Relaxed structures: amorphous La68Al13Si13Ti6 oxide

A learned potential made each cell by melting and quenching, and DFT then relaxed it at 0 K.

A cell of the glass, with its volume free (Al5La27O62Si5Ti2), relaxed in r2SCAN+rVV10:
101
Lattice="11.5988 0 0 0 11.5988 0 0 0 11.5988" pbc="T T T"
O 5.198 1.411 0.148
O 4.271 10.495 0.143
O 2.655 8.25 0.185
O 8.735 7.086 0.429
O 10.784 3.7 0.454
O 6.829 10.808 0.526
O 0.131 6.172 0.693
Si 5.385 11.522 0.803
La 3.256 2.912 0.856
Al 3.703 9.198 1.212
La 6.833 2.918 1.415
O 7.65 4.86 1.373
La 1.125 11.342 1.406
O 9.18 1.656 1.61
O 3.484 5.694 1.63
O 9.052 9.796 1.666
La 7.095 8.356 1.767
Al 10.693 2.579 1.891
O 11.523 8.91 1.961
O 0.746 1.989 2.107
La 9.657 5.715 2.182
O 4.89 8.503 2.262
O 5.311 0.147 2.414
O 2.65 9.826 2.489
La 1.674 7.345 2.581
Si 10.305 9.702 2.674
O 10.763 11.236 2.925
O 3.721 3.488 3.105
Si 3.883 5.14 3.109
La 7.807 0.26 3.197
O 10.432 3.645 3.286
O 7.967 6.857 3.505
O 5.398 5.317 3.679
O 11.328 6.38 3.701
O 7.026 2.547 3.784
O 7.081 9.883 3.952
O 2.732 5.758 4.077
O 10.001 9.029 4.126
La 4.668 9.968 4.162
La 1.173 3.798 4.52
Al 6.642 6.254 4.484
Al 10.96 7.659 4.83
O 0.99 8.294 4.944
O 8.894 0.965 5.097
La 8.897 3.291 5.053
La 11.051 11.587 5.185
La 5.238 3.101 5.326
O 5.984 7.638 5.323
O 4.547 0.326 5.571
O 1.648 10.741 5.583
O 0.446 1.913 5.658
O 7.33 5.135 5.734
O 2.993 3.071 5.843
O 3.421 8.782 5.784
La 8.061 8.808 5.85
Si 1.867 9.182 5.992
O 10.136 7.406 6.312
O 1.169 4.827 6.651
La 2.513 1.018 6.764
O 9.729 10.479 6.823
O 4.537 4.819 6.919
Al 5.41 0.045 7.085
La 4.507 7.189 7.148
O 6.636 10.367 7.107
O 6.116 1.698 7.204
O 8.951 2.963 7.253
La 8.371 0.695 7.539
Ti 2.8 4.347 7.47
O 1.431 8.907 7.525
Ti 7.651 5.625 7.588
La 0.083 6.492 7.978
O 6.937 7.254 8
O 9.278 5.701 8.318
O 4.232 11.443 8.38
O 1.284 0.086 8.598
O 2.694 2.853 8.56
O 2.739 5.882 8.6
La 11.047 10.183 8.675
O 6.96 4.457 8.781
O 4.336 8.447 9.116
O 10.103 1.239 9.324
La 9.363 3.556 9.405
O 7.083 0.289 9.501
La 5.72 2.351 9.535
O 0.041 8.128 9.566
La 6.566 9.52 9.553
La 2.826 10.023 9.588
O 11.385 4.852 9.845
La 0.887 1.911 9.878
O 8.92 9.68 9.94
O 7.721 2.703 10.822
La 3.645 6.358 10.827
La 7.135 5.722 10.899
La 8.904 0.225 11.156
O 5.057 4.221 11.209
O 11.324 10.876 11.189
O 1.766 4.218 11.344
O 5.896 7.496 11.261
O 2.255 1.071 11.393
Si 0.254 4.808 11.405
La 10.493 8.405 11.42

A cell of the glass, with its volume free (Al5La25O61Si5Ti3), relaxed in r2SCAN+rVV10:
99
Lattice="11.4204 0 0 0 11.4204 0 0 0 11.4204" pbc="T T T"
La 2.465 3.189 0.14
La 6.346 1.823 0.265
O 5.183 8.435 0.257
La 10.723 6.387 0.539
La 5.681 5.895 0.742
O 8.577 2.83 0.847
O 9.688 8.877 0.766
La 7.444 9.583 0.788
Ti 3.519 8.705 0.853
O 4.965 3.331 1.384
O 1.195 7.741 1.627
O 0.951 10.787 1.629
O 1.443 5.089 1.818
O 3.611 6.899 1.958
O 7.372 0.421 2.106
O 2.436 2.344 2.313
O 6.817 7.732 2.28
O 7.12 5.092 2.367
Si 2.034 6.529 2.366
O 3.734 9.592 2.409
Al 4.119 2.779 2.788
O 9.646 6.786 2.82
La 10.952 9.297 2.794
La 8.188 3.179 3.145
Ti 7.891 6.457 3.269
La 2.487 0.058 3.427
O 4.591 1.306 3.53
Si 7.727 11.388 3.626
O 9.207 10.693 3.748
La 5.109 8.44 3.843
O 3.79 4.116 3.878
La 1.282 3.813 3.989
O 1.756 6.471 3.969
O 10.374 3.045 4.184
O 6.689 10.282 4.223
O 0.552 10.678 4.5
O 8.462 5.072 4.55
O 7.833 1.231 4.692
O 6.163 3.447 4.839
O 7.253 7.391 4.87
Si 4.876 4.404 5.079
O 5.105 6.031 5.06
O 4.141 10.515 5.119
O 1.531 1.915 5.24
La 10.437 6.092 5.153
O 10.36 8.367 5.292
La 10.539 1.035 5.367
La 5.301 1.142 5.735
O 2.558 8.713 5.878
La 8.279 9.258 5.893
O 0.892 5.109 6.117
La 2.78 6.459 6.286
Al 6.357 6.758 6.32
O 4.085 4.07 6.457
La 8.074 3.549 6.55
O 4.97 8 6.595
La 0.501 9.565 6.603
Ti 4.036 9.607 6.666
Al 1.827 1.739 6.988
O 6.606 5.256 7.241
O 0.623 0.432 7.304
O 3.432 1.101 7.265
O 9.585 5.287 7.265
O 9.398 1.783 7.403
O 7.348 7.785 7.498
O 9.528 10.214 7.52
O 5.609 10.552 7.518
O 6.408 2.181 7.615
O 1.042 7.743 8.107
O 1.212 2.901 8.192
La 0.213 5.059 8.407
O 3.202 9.528 8.429
La 7.647 0.366 8.524
O 3.034 5.733 8.565
La 5.055 4.076 8.68
La 8.19 6.206 9.059
La 10.988 1.444 9.231
La 5.601 8.481 9.211
Al 1.92 8.673 9.312
La 3.91 0.317 9.397
O 5.944 6.265 9.827
O 10.302 6.929 9.826
La 9.955 9.276 9.781
O 7.368 3.457 10.046
O 9.221 0.123 10.144
O 10.112 3.637 10.119
Si 2.723 5.993 10.136
O 7.677 8.71 10.114
O 0.826 9.853 10.081
O 4.356 2.369 10.269
O 6.081 11.299 10.443
O 1.275 5.369 10.536
O 2.787 7.609 10.472
O 1.606 1.081 10.697
Si 8.71 3.79 10.961
O 3.789 5.098 10.952
O 3.109 10.205 11.265
O 8.577 5.368 11.404
Al 1.472 10.896 11.406

A cell of the glass, with its volume free (Al5La27O62Si5Ti2), relaxed in r2SCAN+rVV10:
101
Lattice="11.5643 0 0 0 11.5643 0 0 0 11.5643" pbc="T T T"
La 6.112 5.903 0.051
O 7.659 7.748 0.089
O 8.291 1.095 0.18
O 7.034 3.571 0.293
O 2.867 7.347 0.302
Al 1.131 2.343 0.825
O 1.671 4.025 0.831
O 5.987 0.768 1.192
O 11.04 2.059 1.333
La 10.017 9.193 1.296
O 5.185 7.669 1.367
Si 7.583 0.451 1.526
O 0.63 8.573 1.527
La 0.68 6.117 1.631
O 7.86 10.403 1.58
La 9.106 3.336 1.834
Si 3.63 7.486 1.79
O 2.147 1.549 1.999
O 7.451 5.867 1.974
O 10.438 5.014 2.363
La 3.813 11.269 2.364
O 3.317 6.065 2.521
La 3.47 3.482 2.656
O 3.184 8.741 2.698
La 6.962 8.269 2.777
O 8.099 1.219 2.874
O 5.699 4.037 2.902
O 10.951 10.679 3.154
Si 6.827 5.119 3.254
O 9.248 8.209 3.306
O 5.763 10.295 3.482
La 0.397 1.152 3.69
O 0.655 6.729 3.845
O 4.428 1.566 3.926
O 8.044 4.29 3.95
La 1.089 9.026 3.92
O 2.17 11.127 4.074
O 6.273 6.369 4.175
La 9.964 5.994 4.405
La 9.064 10.532 4.423
O 2.422 4.001 4.566
La 6.508 2.398 4.762
O 10.592 3.024 4.89
La 3.197 6.236 5.147
Si 6.08 10.31 5.078
O 7.132 9.048 5.244
O 7.015 0.029 5.514
O 10.094 0.613 5.68
Al 6.408 6.096 5.936
O 4.72 10.294 5.927
La 3.417 0.758 5.962
O 1.2 1.307 5.961
O 5.758 4.458 5.979
Si 9.895 2.186 6.109
O 2.163 8.163 6.144
O 10.294 9.359 6.144
O 11.036 5.559 6.387
O 8.337 2.499 6.464
La 1.122 3.658 6.532
O 8.064 6.289 6.476
O 5.151 7.078 6.65
O 5.337 1.842 6.981
O 2.716 5.316 7.169
La 0.142 11.081 7.159
La 8.361 8.479 7.327
O 10.681 2.516 7.53
La 4.055 8.861 7.641
La 0.624 7.18 7.772
La 7.128 0.755 7.936
La 4.796 3.979 7.955
La 9.6 4.753 8.022
O 2.636 10.98 8.001
O 2.839 2.703 8.315
O 6.684 9.925 8.299
O 9.747 7.007 8.685
O 9.766 11.44 8.711
O 0.303 5.003 8.871
O 0.079 9.345 8.885
O 2.39 7.751 9.275
O 6.852 2.835 9.373
Al 10.237 10.029 9.644
La 3.277 0.78 9.785
O 8.83 9.055 9.914
O 5.762 0.473 9.995
La 1.995 4.192 9.983
O 7.875 5.557 10.005
O 5.059 8.058 9.974
O 4.125 5.413 10.128
Al 3.644 7.088 10.256
O 9.579 3.506 10.406
Al 7.901 3.816 10.362
Ti 9.03 7.156 10.439
La 10.41 1.411 10.495
La 6.513 9.694 10.595
O 1.22 1.875 10.685
La 1.51 9.326 11.027
Ti 6.038 1.929 11.16
O 4.403 2.544 11.151
O 10.926 10.612 11.154
O 10.449 7.117 11.475
O 3.177 10.75 11.532

A cell of the glass, with its volume free (Al5La27O62Si5Ti2), relaxed in r2SCAN+rVV10:
101
Lattice="11.5293 0 0 0 11.5293 0 0 0 11.5293" pbc="T T T"
O 3.757 1.636 0.034
La 3.229 8.35 0.007
O 0.062 0.852 0.176
La 3.232 4.376 0.243
O 4.675 6.45 0.312
O 1.309 3.172 0.429
O 7.079 5.79 1.083
O 3.013 10.737 1.131
O 10.147 5.451 1.24
Si 9.208 9.212 1.281
Al 0.667 1.94 1.466
La 0.675 10.385 1.499
O 9.335 10.841 1.513
Al 3.395 0.974 1.643
O 10.619 8.492 1.716
O 4.9 8.91 1.711
O 7.14 1.775 2.032
La 8.249 3.885 2.187
O 10.73 2.552 2.266
O 3.811 2.845 2.277
O 8.049 8.65 2.26
La 6.714 10.682 2.266
O 1.787 1.079 2.461
O 2.262 8.78 2.502
O 4.588 0.219 2.78
Ti 3.718 9.845 2.765
La 5.716 6.683 2.965
O 3.674 5.308 3.22
O 1.469 3.987 3.302
La 9.99 6.703 3.269
Si 3.099 3.792 3.411
O 6.478 4.353 3.545
Al 11.341 3.519 3.663
O 11.476 10.846 3.771
La 9.632 0.781 3.939
O 0.617 6.807 3.933
La 5.74 2.109 4.006
O 9.896 4.457 4.035
O 5.468 9.21 4.161
O 7.661 6.668 4.287
O 7.684 11.11 4.378
O 3.02 10.163 4.662
La 0.805 8.943 4.801
O 0.033 2.276 4.872
O 7.984 2.392 4.855
O 3.432 3.158 4.879
La 1.842 0.812 5.266
La 2.149 5.884 5.299
La 7.822 8.839 5.283
O 10.149 7.778 5.499
Al 4.29 9.197 5.473
La 7.808 4.666 5.637
O 3.907 7.483 5.642
O 5.482 1.606 6.219
O 9.872 0.792 6.386
O 0.527 10.54 6.614
O 11.523 5.146 6.78
La 7.535 0.965 6.903
O 1.022 7.573 6.877
Ti 10.636 6.83 7.003
O 9.084 9.812 7.008
La 10.888 2.815 7.098
O 4.48 9.912 7.06
O 6.728 8.117 7.167
Al 10.427 10.909 7.229
O 1.981 1.918 7.265
O 3.164 5.226 7.332
La 4.183 3.071 7.433
O 6.108 4.731 7.374
O 8.917 6.138 7.377
O 8.577 3.02 7.601
La 4.977 6.786 7.714
La 1.011 9.261 8.608
Si 4.036 9.898 8.601
O 10.646 7.799 8.696
La 1.409 5.121 8.818
La 8.289 8.476 8.828
O 3.449 8.404 9.031
O 2.861 10.934 8.975
O 7.783 10.937 9.037
O 10.793 11.135 8.959
La 7.97 4.601 9.1
O 5.881 1.184 9.229
O 0.195 3.031 9.248
O 3.024 3.572 9.59
O 5.333 10.042 9.603
La 1.906 1.485 9.826
Si 6.385 11.272 9.786
O 10.112 5.362 9.88
O 6.721 6.725 9.991
La 9.417 0.237 10.747
O 5.839 4.395 10.745
O 1.751 6.142 10.911
O 8.522 2.617 10.951
O 1.024 9.005 11.034
La 10.99 7.122 11.188
O 9.102 8.999 11.191
La 10.62 3.672 11.253
Si 6.128 5.929 11.295
O 6.787 11.393 11.365
La 6.06 2.168 11.474

A cell of the glass, with its volume free (Al5La25O61Si5Ti3), relaxed in r2SCAN+rVV10:
99
Lattice="11.4459 0 0 0 11.4459 0 0 0 11.4459" pbc="T T T"
O 10.763 10.65 0.102
La 4.572 2.152 0.155
La 8.23 9.49 0.243
O 7.023 7.063 0.432
La 3.172 5.824 0.893
O 0.187 1.959 0.972
O 7.413 4.074 1.049
O 9.642 5.793 0.979
O 11.3 8.305 0.971
O 1.702 10.294 1.206
Al 7.919 5.788 1.251
O 3.76 8.221 1.293
Si 0.124 9.876 1.304
O 6.181 10.012 1.351
O 4.071 0.22 1.595
O 9.072 0.854 1.564
O 3.575 3.5 1.811
La 9.67 3.152 2.401
O 1.295 5.724 2.4
La 6.102 7.828 2.543
O 8.423 8.896 2.485
Ti 2.796 9.449 2.515
Al 5.301 10.893 2.581
La 2.015 1.357 2.739
O 4.543 5.841 2.804
O 10.985 10.205 2.793
La 10.151 7.479 2.906
O 7.769 6.158 2.999
O 1.686 8.332 3.341
O 0.704 3.33 3.52
Ti 4.42 4.008 3.463
O 4.575 9.486 3.494
Si 0.513 4.941 3.582
O 10.34 5.162 3.636
O 6.293 0.256 3.732
La 8.694 11.02 3.683
O 2.394 10.818 3.758
O 3.65 2.23 4.176
O 6.068 3.674 4.169
O 8.835 2.138 4.334
La 3.032 6.795 4.618
O 3.559 4.624 4.91
O 1.005 5.539 5.043
La 0.833 9.781 5.098
La 7.368 5.466 5.235
O 7.483 9.473 5.205
O 0.884 1.229 5.333
La 5.548 1.636 5.345
O 10.25 8.292 5.254
O 5.348 6.981 5.4
O 10.218 11.103 5.504
La 1.936 3.319 5.852
La 5.209 9.402 5.901
Al 8.804 2.553 6.04
O 2.771 8.71 6.085
Al 8.766 8.811 6.202
Si 11.148 0.708 6.325
O 9.049 4.257 6.419
La 10.713 6.244 6.749
O 8.388 7.146 6.749
O 10.163 1.83 6.964
O 7.326 2.091 6.981
O 5.008 11.422 7.036
Al 4.968 6.517 7.099
O 3.33 5.937 7.367
O 0.547 11.279 7.441
O 6.235 5.394 7.486
O 3.619 2.736 7.595
O 0.582 4.177 7.617
O 8.723 9.761 7.715
O 5.13 8.034 7.956
O 0.221 8.031 8.1
La 2.979 0.519 8.412
La 2.521 8.005 8.376
La 5.818 3.463 8.547
La 6.952 11.322 8.668
La 10.081 3.5 8.792
O 9.915 5.787 8.889
La 10.637 9.96 8.993
La 2.431 4.423 9.105
La 7.706 7.034 9.055
O 2.708 9.986 9.479
O 7.708 4.516 9.815
O 4.8 0.486 9.867
O 11.224 1.492 9.941
O 6.595 9.524 9.982
O 9.411 8.209 10.145
O 8.799 0.086 10.174
O 2.094 6.463 10.294
O 4.403 4.188 10.351
O 6.734 2.265 10.54
O 2.311 2.057 10.566
O 0.48 3.961 10.575
La 11.081 6.553 10.757
Si 0.752 2.378 10.933
Si 7.745 3.436 11.029
La 4.495 9.837 11.007
O 9.257 2.825 11.161
Ti 9.869 0.925 11.376

A cell of the glass, with its volume free (Al5La27O62Si5Ti2), relaxed in r2SCAN+rVV10:
101
Lattice="11.5458 0 0 0 11.5458 0 0 0 11.5458" pbc="T T T"
O 10.964 4.127 0.002
Si 1.798 5.99 0.258
O 2.972 7.124 0.29
La 5.36 1.004 0.464
O 4.671 3.316 0.492
La 9.87 0.141 0.589
O 8.519 5.035 0.61
La 10.239 7.494 0.73
La 2.067 10.106 0.699
O 6.678 9.269 0.981
O 5.891 6.82 1.331
O 9.152 2.417 1.503
O 11.439 9.434 1.621
O 3.017 0.47 1.758
La 6.581 4.277 1.834
O 1.56 5.611 1.846
O 3.839 9.181 1.945
O 0.916 2.272 1.99
La 3.027 3.552 2.032
Si 6.667 8.03 2.08
La 10.916 4.112 2.393
O 8.234 7.702 2.41
O 6.053 2.071 2.728
La 3.619 7.034 2.77
O 10.366 6.334 2.935
O 9.509 11.063 2.9
Al 1.795 1.038 2.95
O 4.539 4.785 3.107
Al 11.059 10.201 3.147
O 6.039 8.502 3.489
Al 8.735 6.431 3.582
La 4.601 10.623 3.624
O 0.827 11.291 3.619
La 8.214 1.457 3.716
O 7.717 5.035 3.77
O 2.921 1.869 4.005
O 9.88 3.002 4.188
O 1.981 7.888 4.155
O 6.655 11.263 4.465
O 10.695 9.306 4.623
La 8.246 9.489 4.692
O 0.364 4.717 4.783
La 4.875 2.809 4.886
O 8.906 7.098 5.193
La 11.448 7.092 5.181
Ti 10.912 3.462 5.542
O 4.147 9.478 5.481
Al 2.705 8.548 5.595
O 7.082 2.515 5.656
O 3.121 4.236 5.731
O 9.156 0.091 5.979
O 0.15 1.918 6.186
La 11.501 11.035 6.17
La 7.652 4.864 6.295
O 3.198 7.019 6.422
O 5.263 5.487 6.544
O 1.426 9.102 6.634
Si 3.63 5.443 6.661
La 6.805 0.361 6.79
O 4.429 1.219 6.758
O 9.859 4.113 6.872
O 7.337 9.461 6.881
La 2.159 2.57 7.279
La 5.638 7.887 7.387
O 11.187 7.167 7.652
O 7.671 6.669 7.891
O 2.891 5.137 8.106
O 1.381 0.274 8.18
La 9.997 1.904 8.237
La 9.162 8.553 8.404
La 1.886 7.761 8.549
O 10.57 10.572 8.522
O 7.802 1.514 8.604
O 4.064 8.982 8.645
O 0.373 3.215 8.728
O 6.42 3.822 8.745
La 3.706 11.423 8.78
La 10.944 5.312 9.142
Al 0.523 10.838 9.397
O 2.897 2.234 9.464
Si 6.807 2.422 9.501
O 9.081 4.037 9.528
O 5.469 1.499 9.687
O 5.214 6.493 9.673
La 4.24 4.155 9.844
O 6.992 9.086 9.929
O 1.557 9.512 9.889
La 7.428 5.768 10.034
O 9.449 6.994 10.105
O 10.099 1.814 10.553
La 1 2.391 10.838
O 0.606 6.663 10.922
La 4.778 8.402 10.931
O 0.505 0.056 11.008
O 7.258 2.809 11.039
O 4.129 10.783 10.958
O 2.273 4.563 11.175
Si 7.591 9.833 11.239
Ti 9.232 3.374 11.355
O 9.161 9.465 11.386
O 7.489 11.432 11.446
